Relaxed structures from a DFT study of the gas-phase ligand exchange Ir(CH2CHCHCH2)Cp + AlH3 → IrH(CH2CHCHCH2) + AlH2Cp

They can include metastable forms and fragments. Learned potentials proposed many of the starting structures.

A free molecule (9 C, 11 H and 1 Ir atoms, singlet), relaxed in ωB97X-D3(BJ):
21
pbc="F F F"
Ir -0.046 -0.01 -0.038
C -0.462 0.08 -2.112
H -1.357 -0.48 -2.406
H 0.374 -0.047 -2.808
C -0.602 1.39 -1.516
H 0.031 2.244 -1.774
C -1.511 1.463 -0.412
H -1.585 2.373 0.19
C -2.152 0.216 -0.059
H -2.679 0.199 0.901
H -2.651 -0.376 -0.835
C 0.388 -0.992 1.875
H -0.388 -1.253 2.594
C 1.144 0.223 1.868
H 1.039 1.046 2.574
C 2.056 0.166 0.77
H 2.772 0.936 0.487
C 1.861 -1.084 0.101
H 2.41 -1.43 -0.774
C 0.845 -1.826 0.798
H 0.511 -2.837 0.574

A free molecule (4 C, 7 H and 1 Ir atoms, singlet), relaxed in ωB97X-D3(BJ):
12
pbc="F F F"
Ir -0.127 0.83 1.009
C -1.331 -0.495 0.068
H -2.173 -0.904 0.643
H -1.644 -0.146 -0.925
C -0.059 -1.21 0.216
H 0.033 -2.116 0.824
C 1.092 -0.534 -0.195
H 2.076 -0.916 0.095
C 0.905 0.818 -0.73
H 1.811 1.437 -0.78
H 0.256 0.97 -1.603
H -0.838 2.267 1.378

The reactants' complex (1 Al, 9 C, 14 H and 1 Ir atoms, singlet), relaxed in ωB97X-D3(BJ):
25
pbc="F F F"
Ir 0.082 0.281 0.101
C -0.165 0.564 -2.011
H -0.985 -0.015 -2.446
H 0.745 0.559 -2.62
C -0.456 1.78 -1.296
H 0.158 2.681 -1.384
C -1.45 1.695 -0.271
H -1.593 2.532 0.418
C -2.053 0.403 -0.067
H -2.631 0.271 0.853
H -2.465 -0.14 -0.923
C 0.535 -0.517 2.101
H -0.235 -0.894 2.772
C 1.048 0.816 2.054
H 0.727 1.646 2.682
C 2.038 0.874 1.021
H 2.606 1.756 0.725
C 2.139 -0.423 0.43
H 2.795 -0.717 -0.388
C 1.224 -1.297 1.11
H 1.113 -2.366 0.944
Al -0.723 -2.094 -0.86
H -1.863 -1.893 -1.973
H 0.658 -2.682 -1.449
H -1.249 -2.822 0.479

An intermediate (1 Al, 9 C, 14 H and 1 Ir atoms, singlet), relaxed in ωB97X-D3(BJ):
25
pbc="F F F"
Ir -0.339 0.531 -0.339
C -0.587 0.29 -2.455
H -0.895 -0.731 -2.709
H 0.158 0.704 -3.142
C -1.572 1.216 -1.947
H -1.588 2.271 -2.234
C -2.401 0.764 -0.879
H -3.054 1.469 -0.359
C -2.173 -0.588 -0.424
H -2.664 -0.882 0.508
H -2.122 -1.394 -1.165
C 0.657 -1.787 1.625
H -0.045 -2.498 2.065
C 1.573 -1.041 2.299
H 1.734 -1.059 3.38
C 2.257 -0.109 1.383
H 3.332 0.082 1.49
C 1.725 -0.483 0.033
H 2.266 -0.303 -0.896
C 0.705 -1.448 0.202
H 0.334 -2.097 -0.592
Al 1.106 1.532 1.281
H 0.709 1.876 -0.502
H 1.413 2.892 2.026
H -0.528 0.792 1.35
